Relaxed structures: amorphous In44Ga28Sn15Si13 oxide

A learned potential made each cell by melting and quenching, and DFT then relaxed it at 0 K.

A cell of the glass, with its volume free (Ga11In17O64Si5Sn6), relaxed in r2SCAN+rVV10:
103
Lattice="10.908 0 0 0 10.908 0 0 0 10.908" pbc="T T T"
O 10.382 9.804 0.06
Sn 0.472 7.902 0.328
Sn 1.365 10.866 0.449
O 4.032 5.387 0.51
O 9.489 7.196 0.459
O 0.937 5.96 0.616
O 5.546 9.619 0.633
O 5.453 1.827 1.023
O 1.901 9.028 1.116
O 2.435 3.007 1.284
O 10.011 3.383 1.294
O 3.064 0.36 1.412
In 6.758 7.998 1.525
Ga 6.652 0.281 1.556
O 0.051 0.865 1.609
In 9.964 5.473 1.619
Ga 3.831 1.949 1.929
In 6.976 3.594 1.926
O 7.953 9.857 1.984
Si 4.275 5.847 2.085
O 4.524 7.444 2.103
In 3.817 9.453 2.238
Ga 9.708 10.409 2.209
O 7.822 1.651 2.336
O 8.115 5.28 2.397
In 0.749 2.754 2.451
O 5.426 4.894 2.74
O 10.287 8.705 2.719
O 3.017 5.334 2.977
O 5.505 10.572 3.011
O 0.455 4.814 3.139
O 6.846 7.665 3.552
O 4.022 2.225 3.717
O 1.552 7.35 3.743
Si 1.69 5.752 3.768
O 9.926 0.258 3.98
Ga 8.098 1.945 4.127
O 2.861 9.968 4.113
O 1.356 1.742 4.238
O 7.003 3.421 4.191
Si 9.978 8.229 4.24
In 7.595 5.857 4.339
O 9.761 6.636 4.321
In 6.679 9.574 4.392
O 9.862 2.719 4.5
Si 10.798 1.373 4.766
In 5.02 3.779 4.765
O 8.613 8.887 5.04
In 3.409 0.786 5.231
O 7.722 0.547 5.28
O 1.606 5.152 5.279
Sn 2.055 8.567 5.308
O 0.059 9.063 5.3
In 10.508 4.688 5.365
O 6.021 5.549 5.751
O 3.748 7.533 5.826
O 5.296 10.207 5.907
O 8.617 4.946 5.968
O 4.968 2.006 6.209
O 10.71 0.894 6.336
Sn 9.378 10.262 6.282
O 3.761 4.231 6.356
O 1.269 7.294 6.734
Ga 4.673 8.766 6.878
O 2.647 9.828 6.858
In 6.417 0.804 7.002
In 2.851 5.925 7.004
O 6.35 7.895 6.997
O 2.506 1.745 7.073
Si 6.06 6.317 7.178
O 10.649 3.675 7.311
Ga 3.909 2.852 7.535
In 8.392 3.963 7.735
O 8.124 10.828 7.736
Ga 0.23 7.939 8.03
O 10.162 9.484 8.025
In 0.775 1.783 8.13
O 7.031 2.531 8.145
O 4.721 6.097 8.129
O 7.168 5.676 8.264
O 10.081 6.545 8.549
Ga 2.596 9.641 8.697
Ga 0.106 4.853 8.763
O 1.906 5.323 8.79
O 4.331 8.922 8.766
O 5.439 0.426 8.949
O 4.44 3.258 9.285
O 10.017 1.297 9.416
O 1.419 8.312 9.428
O 1.892 0.266 9.475
O 9.337 4.335 9.623
In 8.303 6.916 9.63
Sn 8.927 10.493 9.574
O 7.591 8.961 9.669
Ga 5.791 9.646 9.722
O 0.837 3.19 9.819
Sn 6.119 2.069 9.939
In 5.5 5.226 9.899
Ga 9.986 2.805 10.494
O 7.566 0.728 10.672
O 6.806 3.789 10.742
In 2.309 4.472 10.691
O 6.647 6.689 10.863

A cell of the glass, with its volume free (Ga11In17O64Si5Sn6), relaxed in r2SCAN+rVV10:
103
Lattice="10.9811 0 0 0 10.9811 0 0 0 10.9811" pbc="T T T"
Ga 9.775 2.029 0.135
In 4.571 5.317 0.218
In 5.073 1.78 0.343
O 3.007 1.926 0.59
O 9.289 3.741 0.633
O 0.88 4.378 0.672
O 6.749 0.418 0.791
Ga 4.382 8.507 0.818
O 9.847 6.156 0.86
O 10.02 8.881 0.869
O 6.486 4.998 1.244
Si 10.405 4.694 1.347
Sn 2.323 0.21 1.432
O 9.602 0.821 1.449
Ga 0.14 7.511 1.444
O 3.991 10.135 1.42
Ga 2.114 3.27 1.52
O 4.273 6.913 1.593
O 3.45 4.438 1.856
Ga 10.247 10.196 2.123
O 5.256 2.401 2.357
O 1.598 6.874 2.409
O 1.17 2.027 2.483
O 1.089 9.939 2.461
In 7.818 0.9 2.69
O 8.004 2.985 2.891
Ga 3.364 5.959 2.93
O 10.541 4.753 2.984
Sn 6.273 4.064 3.051
O 3.055 0.47 3.437
O 10.273 7.719 3.363
O 9.07 10.335 3.509
O 5.022 5.567 3.837
O 7.164 7.839 3.77
O 6.343 0.295 3.995
Sn 4.691 1.39 4.103
Sn 0.59 6.467 4.154
Ga 1.588 1.959 4.293
In 9.339 3.622 4.396
In 2.153 9.737 4.411
O 2.405 5.62 4.527
O 7.372 4.962 4.599
In 8.791 8.617 4.644
O 5.892 2.87 4.817
O 3.211 2.56 4.98
Sn 6.308 6.673 5.032
O 0.998 0.383 5.073
O 8.843 1.542 5.054
O 0.321 3.092 5.123
O 3.968 9.132 5.207
O 1.525 7.955 5.448
O 10.703 5.737 5.783
O 10.269 9.415 5.947
Sn 10.207 0.431 5.968
In 7.036 0.685 6.021
Ga 6.845 3.72 6.149
O 6.579 9.564 6.111
O 4.742 0.498 6.209
Si 4.973 9.794 6.282
O 8.727 4.126 6.443
In 3.046 6.455 6.385
Ga 0.613 4.253 6.516
O 5.029 6.875 6.546
O 7.635 7.013 6.654
In 3.68 2.859 6.978
Ga 0.73 8.585 7.074
O 5.3 4.22 7.179
O 2.325 4.556 7.151
O 8.608 0.07 7.347
O 7.07 2.288 7.377
O 10.737 1.661 7.455
In 9.235 5.996 7.543
O 1.715 10.064 7.735
O 4.801 9.215 7.845
O 10.438 7.632 7.971
In 9.068 2.864 8.088
O 2.107 7.334 8.081
O 10.743 4.39 8.228
In 6.33 7.657 8.271
O 2.549 2.184 8.547
In 0.957 0.7 8.924
Ga 6.082 4.278 8.851
Si 8.731 0.026 8.95
O 7.936 4.431 9.063
In 3.371 9.948 9.153
O 10.159 10.364 9.337
In 1.486 3.856 9.417
O 8.266 7.155 9.457
O 7.529 10.082 9.505
O 5.776 6.038 9.556
O 8.646 1.505 9.677
Si 2.224 7.057 9.693
In 9.968 8.332 9.846
O 5.052 0.131 9.914
O 2.733 5.513 9.955
O 0.362 2.221 10.224
O 5.086 3.47 10.158
O 3.416 8.079 10.188
O 0.865 7.416 10.521
O 1.884 10.6 10.51
Si 6.334 10.317 10.61
In 7.914 5.625 10.862
O 5.996 8.776 10.938

A cell of the glass, with its volume free (Ga11In17O62Si5Sn5), relaxed in r2SCAN+rVV10:
100
Lattice="10.8526 0 0 0 10.8526 0 0 0 10.8526" pbc="T T T"
In 6.913 6.816 0.102
O 4.651 0.491 0.578
O 10.638 2.143 0.649
O 6.08 4.976 0.611
In 10.165 6.314 0.588
O 1.077 10.223 0.554
O 6.06 8.658 0.686
Ga 2.749 0.325 0.905
Ga 7.208 3.563 0.932
O 4.036 6.813 0.995
O 7.086 0.227 1.496
O 8.504 7.206 1.618
O 2.421 3.968 1.679
Si 5.632 0.953 1.78
O 5.887 2.565 1.819
O 0.775 7.291 1.839
O 3.064 9.595 1.955
Ga 0.083 1.114 2.065
In 4.314 5.03 2.061
O 8.438 3.647 2.243
In 4.684 8.253 2.315
Sn 0.981 9.16 2.264
O 10.599 5.037 2.395
O 10.037 10.419 2.374
O 1.978 1.124 2.473
Si 9.764 3.819 3.09
O 5.011 0.648 3.248
O 5.869 6.219 3.159
O 10.794 2.512 3.292
Ga 1.166 6.006 3.261
Sn 2.153 2.968 3.443
O 3.028 6.38 3.421
Ga 8.271 7.664 3.352
In 8.161 10.586 3.366
O 6.781 8.892 3.53
O 4.102 3.693 3.779
O 7.787 1.586 4.119
O 1.333 9.628 4.102
In 5.887 2.539 4.181
In 3.183 10.688 4.22
O 4.127 8.824 4.253
O 9.19 8.933 4.444
O 1.484 4.497 4.512
Si 6.53 5.8 4.601
O 8.089 6.376 4.646
O 9.432 4.04 4.67
O 0.283 6.916 4.667
O 2.586 1.744 5.036
O 6.575 4.274 5
Ga 5.696 8.653 5.075
In 3.256 5.448 5.279
In 8.945 2.238 5.731
O 5.711 6.824 5.661
In 1.522 8.28 5.745
In 9.866 5.752 5.82
O 5.292 1.49 5.941
Si 9.262 9.323 6.065
O 8.485 10.752 6.125
O 2.666 10.02 6.289
Ga 3.729 2.363 6.407
O 10.807 9.543 6.537
O 0.095 1.883 6.588
O 4.111 4.17 6.682
O 2.574 6.778 6.718
O 5.972 9.379 6.697
O 8.545 8.134 6.961
Sn 1.355 0.341 7.158
In 6.68 0.471 7.169
O 9.614 4.091 7.243
O 7.825 2.182 7.446
O 1.415 4.092 7.479
Si 0.112 3.212 7.62
O 10.522 6.7 7.582
In 6.482 7.593 7.66
O 2.967 1.517 7.835
O 6.721 5.433 7.755
Sn 4.863 4.894 8.418
In 1.44 5.986 8.409
In 7.911 3.969 8.596
Ga 9.239 7.434 8.749
O 0.726 10.736 8.909
O 5.932 0.129 9.11
O 10.737 2.595 9.088
O 5.529 3.189 9.116
O 5.138 6.889 9.152
O 2.151 7.924 9.44
O 7.56 8.318 9.383
In 4.362 1.535 9.469
O 3.187 5.203 9.496
O 8.569 5.893 9.83
Ga 0.834 9.2 9.83
O 8.847 10.811 9.979
Ga 9.511 1.632 10.13
Ga 3.543 6.988 10.141
O 10.271 8.091 10.133
O 0.579 5.219 10.239
O 8.101 2.866 10.335
Sn 7.109 10.033 10.467
O 2.618 1.757 10.559
In 1.365 3.403 10.73

A cell of the glass, with its volume free (Ga10In16O61Si5Sn6), relaxed in r2SCAN+rVV10:
98
Lattice="10.8999 0 0 0 10.8999 0 0 0 10.8999" pbc="T T T"
O 2.667 6.973 0.079
Ga 1.056 1.181 0.298
In 9.374 3.602 0.34
O 5.292 7.142 0.344
O 0.115 7.762 0.273
O 2.012 4.349 0.39
O 0.612 10.31 0.441
O 3.532 10.013 0.514
O 7.925 7.061 0.815
O 10.412 5.271 0.866
O 6.173 1.363 0.993
In 1.967 8.738 1.009
Sn 7.875 0.307 1.115
O 7.323 4.15 1.085
In 3.966 5.548 1.094
Ga 9.703 6.915 1.297
O 6.602 9.687 1.364
O 9.04 1.971 1.667
In 4.837 10.695 1.948
O 1.062 1.914 2.007
Ga 1.617 3.712 2.053
In 6.313 7.806 2.188
Si 6.885 4.642 2.605
O 5.661 5.777 2.573
O 8.962 10.406 2.606
O 3.096 4.585 2.783
O 4.367 8.664 2.87
O 9.948 7.659 2.955
O 1.825 9.154 3.023
O 3.856 1.291 3.089
O 0.093 3.944 3.076
In 10.711 9.525 3.347
Sn 10.129 2.032 3.375
O 8.16 5.283 3.363
O 6.263 3.435 3.48
O 6.055 0.08 3.853
Si 3.14 8.648 3.938
O 7.28 8.359 4.024
O 0.4 0.543 4.208
Sn 5.424 1.925 4.301
Sn 7.828 10.276 4.367
O 8.426 1.339 4.46
In 8.677 6.881 4.515
O 2.774 7.226 4.536
In 2.482 0.902 4.639
In 3.499 5.321 4.638
Ga 0.122 4.514 4.834
O 3.273 9.847 5.056
O 9.989 3.052 5.189
O 10.562 6.201 5.177
O 9.593 9.747 5.228
O 1.828 4.36 5.474
O 3.874 2.29 5.562
Ga 8.318 2.481 6.038
O 6.423 1.956 6.103
O 4.687 5.476 6.239
O 1.057 9.32 6.423
Sn 10.705 0.097 6.452
O 1.415 1.31 6.49
O 8.879 7.598 6.546
O 6.336 7.496 6.647
In 0.119 7.458 6.669
O 8.213 4.052 7.022
Ga 2.913 9.515 6.988
In 2.197 3.17 7.083
Si 4.95 6.786 7.125
O 9.269 1.363 7.203
O 3.713 7.849 7.213
O 7.449 9.856 7.239
Ga 4.945 1.731 7.266
Si 7.611 8.224 7.342
O 3.927 0.134 7.419
O 3.901 2.919 8.215
O 10.493 10.571 8.437
Si 8.393 4.171 8.596
O 0.56 7.225 8.589
O 1.773 4.353 8.732
O 5.151 6.494 8.738
O 7.812 7.899 8.924
Ga 6.78 10.506 8.879
O 5.841 1.27 8.958
O 2.437 9.41 8.967
Ga 9.47 1.163 9.088
O 9.72 4.792 9.242
O 7.076 4.837 9.321
O 5.371 9.521 9.437
O 8.221 2.702 9.454
In 0.356 9.083 9.535
In 3.822 0.143 9.554
In 3.95 7.998 9.629
Ga 3.003 3.454 9.86
O 8.253 0.012 10.046
In 0.728 5.686 10.02
Sn 6.818 6.642 10.063
O 2.627 1.657 10.333
O 10.617 2.058 10.252
In 6.239 2.9 10.446
O 4.569 4.022 10.724

A cell of the glass, with its volume free (Ga11In17O64Si5Sn6), relaxed in r2SCAN+rVV10:
103
Lattice="10.8951 0 0 0 10.8951 0 0 0 10.8951" pbc="T T T"
O 9.866 1.73 0.113
O 6.966 1.977 0.229
O 7.162 6.463 0.21
Sn 4.062 8.923 0.324
Ga 8.307 0.792 0.519
O 3.189 2.488 0.531
O 8.999 8.848 0.529
In 0.254 8.59 0.583
Ga 10.296 3.512 0.684
Sn 2.41 0.629 1
In 5.144 2.813 1.055
O 10.073 5.384 1.143
O 4.772 5.151 1.198
O 0.531 10.538 1.421
In 7.902 4.891 1.536
O 5.757 9.208 1.595
O 3.619 7.424 1.791
In 7.498 8.145 1.832
O 3.235 9.93 1.947
O 0.74 3.274 2.034
O 2.309 5.195 2.173
Si 3.74 5.868 2.212
O 8.369 0.303 2.267
O 5.144 1.139 2.349
O 8.986 3.261 2.348
Ga 0.561 5.659 2.291
O 0.641 7.538 2.295
O 6.413 3.612 2.608
O 2.337 1.313 2.906
O 7.484 6.372 2.988
Ga 4.931 10.273 2.994
In 10.203 10.574 3.122
In 6.979 1.591 3.234
Si 1.265 2.418 3.305
In 2.326 8.396 3.275
O 8.769 8.738 3.501
O 4.388 5.733 3.744
O 10.789 1.685 3.92
O 10.762 5.293 4.065
Sn 9.499 3.461 4.286
In 6.3 4.806 4.346
O 4.042 9.118 4.282
O 0.919 9.509 4.321
O 6.249 10.751 4.311
In 9.004 6.808 4.525
O 1.912 3.355 4.557
O 2.352 6.717 4.735
O 8.148 2.016 4.936
O 8.267 4.87 5.014
Ga 1.362 5.104 5.261
Si 3.918 6.308 5.345
In 7.631 9.653 5.275
O 5.449 3.106 5.421
O 9.751 10.284 5.353
O 5.586 6.242 5.715
Si 0.144 9.277 5.729
In 3.454 2.806 6.028
O 7.828 7.748 6.024
O 10.497 7.739 5.967
O 10.37 3.159 6.057
O 3.303 4.954 6.171
In 3.85 9.659 6.239
In 9.717 1.182 6.381
O 3.788 0.832 6.493
In 6.648 1.986 6.631
O 3.818 7.451 6.678
O 7.838 0.208 6.904
O 5.819 9.355 7.006
O 0.87 9.906 7
O 0.834 5.32 7.052
Sn 6.291 7.43 7.245
Ga 10.515 6.818 7.668
O 9.191 5.567 7.917
In 2.618 6.224 7.911
O 7.955 2.878 7.993
In 10.101 3.722 8.083
O 10.568 1.643 8.152
O 3.14 2.668 8.214
O 3.211 9.797 8.236
O 1.141 7.522 8.422
Ga 6.878 10.419 8.377
O 5.748 1.021 8.454
O 6.548 5.988 8.559
Sn 3.71 0.79 8.695
Ga 1.482 9.299 8.736
O 7.586 8.698 8.751
O 9.588 7.499 9.443
Ga 8.31 6.044 9.539
O 10.508 9.805 9.504
Ga 7.201 3.059 9.633
O 3.34 5.4 9.602
Ga 10.782 0.801 9.719
Si 8.913 9.057 9.747
O 4.834 7.746 9.848
O 1.716 0.816 9.943
In 2.374 3.583 9.925
O 0.361 3.854 9.917
O 8.189 10.665 9.858
O 5.576 3.84 10.028
Sn 5.28 5.835 10.219
O 8.472 4.277 10.356
O 2.075 8.857 10.534
O 4.102 0.018 10.595

A cell of the glass, with its volume free (Ga11In17O62Si5Sn5), relaxed in r2SCAN+rVV10:
100
Lattice="10.8441 0 0 0 10.8441 0 0 0 10.8441" pbc="T T T"
Ga 4.043 2.755 0.049
O 1.229 9.682 0.196
O 0.773 6.942 0.397
In 7.781 3.097 0.647
O 5.677 3.383 0.567
Ga 5.265 5.257 0.832
O 3.404 5.672 0.925
O 9.18 8.35 0.959
Sn 0.955 2.908 1.111
In 9.619 6.317 1.242
O 5.358 7.635 1.355
In 2.434 7.831 1.365
O 2.972 3.003 1.515
O 7.304 10.073 1.578
O 7.914 4.933 1.71
O 9.902 2.758 1.789
Sn 5.314 9.777 1.826
Ga 0.7 10.415 1.808
O 9.768 10.776 1.77
Si 8.767 9.543 2.04
O 1.393 1.195 2.221
O 3.318 9.652 2.237
O 1.015 4.414 2.597
O 5.111 0.859 2.726
O 5.311 5.119 2.709
O 7.753 2.187 2.811
In 3.085 4.776 2.962
O 0.914 8.904 3.028
Ga 5.272 7.038 3.14
Si 9.344 2.383 3.293
O 10.034 6.498 3.252
In 3.102 1.342 3.4
O 3.323 7.009 3.373
Sn 7.178 4.514 3.535
O 5.793 8.786 3.58
O 8.813 9.029 3.57
Ga 6.408 1.469 3.896
Ga 10.702 4.955 3.943
O 9.132 3.905 4.06
Ga 10.325 8.162 4.081
In 2.735 9.064 4.196
O 3.345 3.187 4.285
O 6.832 6.312 4.344
O 10.019 1.474 4.391
O 6.229 3.17 4.705
O 1.968 0.388 4.973
O 4.31 10.464 5.104
O 7.049 0.348 5.193
Sn 5.988 9.47 5.441
O 0.771 5.039 5.455
O 0.013 7.615 5.721
O 4.331 5.399 5.858
In 4.501 3.359 6.036
Ga 5.959 6.273 5.967
In 0.389 1.174 6.124
O 5.054 7.854 6.097
O 2.382 8.763 6.165
O 10.361 10.011 6.438
O 7.597 8.849 6.452
Ga 3.068 10.683 6.567
In 8.443 10.805 6.81
In 3.221 7.027 6.895
O 3.767 1.685 6.975
O 1.223 3.077 7.028
Si 0.789 4.656 7.002
Si 10.829 8.552 7.054
O 7.016 5.98 7.437
O 9.612 1.588 7.492
O 1.644 0.381 7.846
O 1.849 5.652 7.762
O 5.619 3.372 7.921
O 10.29 4.798 7.916
Ga 7.854 7.61 7.859
O 9.641 7.871 8.022
O 4.141 10.015 8.023
O 6.995 0.284 8.248
O 1.073 8.541 8.319
In 5.19 1.1 8.402
In 2.225 2.241 8.647
Ga 5.72 5.05 8.604
O 4.34 6.367 8.552
O 7.101 8.286 9.354
In 2.546 9.875 9.389
Sn 9.67 1.394 9.486
Si 10.045 4.709 9.52
O 9.453 10.229 9.455
O 3.221 3.834 9.595
O 9.088 3.423 9.808
O 3.716 1.218 9.93
In 2.352 5.777 9.889
In 5.212 7.806 9.989
In 10.526 8.45 10.02
O 9.334 6.045 10.069
O 0.674 1.765 10.238
O 6.207 5.769 10.232
O 3.133 7.958 10.211
In 7.384 10.189 10.155
O 0.593 4.41 10.393
O 7.992 1.302 10.605
O 5.293 9.948 10.677
